Relaxed surfaces of ZrSn2 (Cmcm)

Miller indices refer to the conventional cell with roughly a = 4.2 Å, b = 15.9 Å, c = 4.1 Å. A slab's termination, or an adsorbate's site, needn't be the most stable one. Unless it was free, the lattice is the bulk crystal's, which may come from another functional.

A (111) slab (40 Sn and 20 Zr atoms), relaxed in r2SCAN:
60
Lattice="8.2384 0 0 2.0894 11.6124 0 0 0 29.5023" pbc="T T F"
Sn 3.616 1.66 7.54
Sn 5.321 10.166 7.635
Sn 1.474 6.45 8.324
Sn 0.436 0.606 8.353
Zr 1.457 3.458 8.764
Zr 2.581 9.303 8.759
Sn 6.657 2.622 9.141
Sn 7.743 8.423 9.131
Zr 7.627 11.425 9.405
Zr 6.909 5.596 9.629
Sn 3.971 4.589 9.956
Sn 4.477 7.468 10.16
Sn 3.326 1.696 10.424
Sn 4.866 10.41 10.487
Sn 8.591 3.684 11.405
Sn 9.659 9.5 11.364
Zr 0.514 0.706 11.475
Zr 1.527 6.533 11.467
Zr 5.613 2.804 12.256
Zr 6.664 8.63 12.275
Sn 7.745 11.435 12.388
Sn 6.661 5.632 12.461
Sn 3.366 4.721 13.091
Sn 3.843 7.627 13.222
Sn 2.786 1.832 13.308
Sn 4.352 10.527 13.425
Sn 8.751 6.755 14.249
Sn 7.684 0.939 14.258
Zr 9.841 9.559 14.332
Zr 8.794 3.748 14.359
Zr 4.548 0.04 15.144
Sn 5.659 2.849 15.244
Zr 5.591 5.842 15.171
Sn 6.681 8.646 15.253
Sn 2.842 4.874 16.077
Sn 2.318 1.956 16.194
Sn 3.35 7.774 16.281
Sn 3.828 10.679 16.411
Sn 8.771 9.768 17.041
Sn 7.687 3.965 17.114
Zr 7.73 0.984 17.246
Zr 8.768 6.771 17.228
Zr 4.59 3.082 18.028
Zr 5.666 8.868 18.035
Sn 4.752 0.104 18.097
Sn 5.773 5.9 18.138
Sn 2.328 4.991 19.016
Sn 1.778 2.092 19.078
Sn 2.717 7.932 19.343
Sn 3.223 10.811 19.546
Zr 8.523 9.805 19.873
Zr 7.805 3.976 20.097
Sn 6.685 1.166 20.361
Sn 7.689 6.978 20.371
Zr 3.648 0.33 20.739
Zr 4.612 6.098 20.743
Sn 4.669 3.183 21.149
Sn 5.72 8.951 21.178
Sn 1.873 5.235 21.867
Sn 1.488 2.128 21.963

A (101) slab (28 Sn and 14 Zr atoms), relaxed in r2SCAN:
42
Lattice="5.8994 0 0 0 15.9458 0 0 0 23.8486" pbc="T T F"
Sn 5.084 8.947 7.411
Sn 2.134 14.971 7.411
Sn 5.188 3.933 7.457
Sn 2.238 4.04 7.457
Zr 2.165 9.478 7.83
Zr 5.115 14.441 7.83
Sn 3.711 1.129 8.705
Sn 0.761 6.844 8.705
Sn 3.699 11.939 8.774
Sn 0.75 11.98 8.774
Zr 0.773 1.571 9.052
Zr 3.723 6.402 9.052
Sn 2.216 3.97 10.405
Sn 5.165 4.003 10.405
Zr 5.15 9.587 10.45
Zr 2.2 14.332 10.45
Sn 2.178 8.958 10.574
Sn 5.127 14.961 10.574
Sn 0.777 1.108 11.924
Zr 3.727 1.649 11.924
Zr 0.777 6.324 11.924
Sn 3.727 6.865 11.924
Sn 0.777 11.94 11.924
Sn 3.727 11.979 11.924
Sn 5.277 8.958 13.275
Sn 2.327 14.961 13.275
Sn 2.289 4.003 13.443
Sn 5.238 3.97 13.443
Zr 2.305 9.587 13.399
Zr 5.254 14.332 13.399
Zr 0.782 1.571 14.797
Zr 3.731 6.402 14.797
Sn 3.743 1.129 15.143
Sn 0.794 6.844 15.143
Sn 3.755 11.939 15.075
Sn 0.805 11.98 15.075
Zr 5.289 9.478 16.019
Zr 2.339 14.441 16.019
Sn 2.266 3.933 16.391
Sn 5.216 4.04 16.391
Sn 2.37 8.947 16.437
Sn 5.32 14.971 16.437
